Relaxed structures: I4/mmm In(101) on Fm-3m K2S(111)

7 cells of In(101) on 3 of K2S(111), with [12-1] along [1-21]; the film is strained by +3.1% and +2.5% in the plane and −4.7% along its normal. The learned potential PET-MAD placed the film on the substrate, for up to three pairs of terminations. DFT then relaxed up to 6 Å on each side of the interface, with the rest of the substrate held and the rest of the film rigid, and the same atoms of each slab alone.

The interface (In35K30S15), relaxed in r2SCAN+rVV10:
80
Lattice="0 9.0208 0 -7.8122 -4.5104 0 0 0 44.8" pbc="T T F"
K -5.205 -3.002 6.558
K -7.809 1.509 6.558
K -2.6 1.509 6.558
S -7.806 -1.498 7.61
S -2.598 -1.498 7.61
S -5.202 3.012 7.61
K -7.802 -4.501 8.691
K -5.197 0.009 8.691
K -2.593 4.52 8.691
K -2.608 -1.505 10.811
K -5.213 3.005 10.811
K -0.004 3.005 10.811
S -5.208 0 11.853
S 0 0 11.853
S -2.604 4.51 11.853
K -5.208 -3.007 12.916
K -2.604 1.503 12.916
K 0 6.014 12.916
K -5.208 0 15.042
K 0 0 15.042
K -2.604 4.51 15.042
S -5.208 -3.007 16.105
S -2.604 1.503 16.105
S 0 6.014 16.105
K -2.604 -1.503 17.169
K -5.208 3.007 17.169
K 0 3.007 17.169
K -5.208 -3.007 19.295
K -2.604 1.503 19.295
K 0 6.014 19.295
S -2.604 -1.503 20.358
S -5.208 3.007 20.358
S 0 3.007 20.358
K -5.206 0.002 21.361
K -0.001 -0.001 21.365
K -2.603 4.509 21.372
K -7.787 -1.501 23.568
K -5.215 3.027 23.578
K -2.608 7.501 23.578
S -7.806 -4.503 24.499
S -5.206 0.001 24.499
S -2.594 4.511 24.523
K -2.6 1.496 25.454
K 0 6.023 25.57
K -5.212 -3.006 25.664
In -5.202 0.061 27.338
In -2.557 4.465 27.357
In -0.067 8.981 27.372
In -5.232 3.103 27.899
In -7.761 -1.546 27.971
In -2.738 -1.524 27.956
In -2.661 1.47 28.939
In -0.02 5.947 29.278
In -6.479 4.787 30.374
In -3.447 5.55 30.436
In -5.723 -1.122 30.481
In -1.518 -0.755 30.676
In -5.1 1.907 30.733
In -1.263 3.342 30.703
In -5.48 -2.967 33.162
In -7.712 -0.39 33.162
In -4.364 0.255 33.162
In -1.016 0.899 33.162
In -6.596 2.832 33.162
In -3.248 3.476 33.162
In -2.132 6.698 33.162
In -7.353 -2.345 35.681
In -4.005 -1.701 35.681
In -6.237 0.877 35.681
In -2.889 1.521 35.681
In -5.121 4.098 35.681
In -1.773 4.743 35.681
In -0.657 7.964 35.681
In -5.877 -1.064 38.312
In -2.528 -0.42 38.312
In -4.761 2.157 38.312
In -1.412 2.802 38.312
In -6.993 4.735 38.312
In -3.645 5.379 38.312
In -0.296 6.023 38.312

The strained slab of I4/mmm In(101) alone (In35), relaxed in r2SCAN+rVV10:
35
Lattice="0 9.0208 0 -7.8122 -4.5104 0 0 0 24" pbc="T T F"
In -6.847 -2.264 6.852
In -3.499 -1.62 6.852
In -5.731 0.957 6.852
In -2.383 1.602 6.852
In -4.615 4.179 6.852
In -1.267 4.823 6.852
In -0.151 8.045 6.852
In -5.516 -1.04 9.439
In -2.168 -0.396 9.439
In -7.748 1.537 9.439
In -4.4 2.182 9.439
In -1.052 2.826 9.439
In -6.632 4.759 9.439
In -3.284 5.404 9.439
In -7.473 -0.472 11.995
In -4.125 0.173 11.995
In -0.777 0.817 11.995
In -6.357 2.75 11.995
In -3.009 3.394 11.995
In -5.241 5.972 11.995
In -1.893 6.616 11.995
In -7.114 -2.427 14.514
In -3.766 -1.783 14.514
In -5.998 0.795 14.514
In -2.65 1.439 14.514
In -4.882 4.016 14.514
In -1.534 4.661 14.514
In -0.418 7.882 14.514
In -5.638 -1.146 17.146
In -2.289 -0.502 17.146
In -4.522 2.075 17.146
In -1.174 2.72 17.146
In -6.754 4.653 17.146
In -3.406 5.297 17.146
In -0.058 5.941 17.146
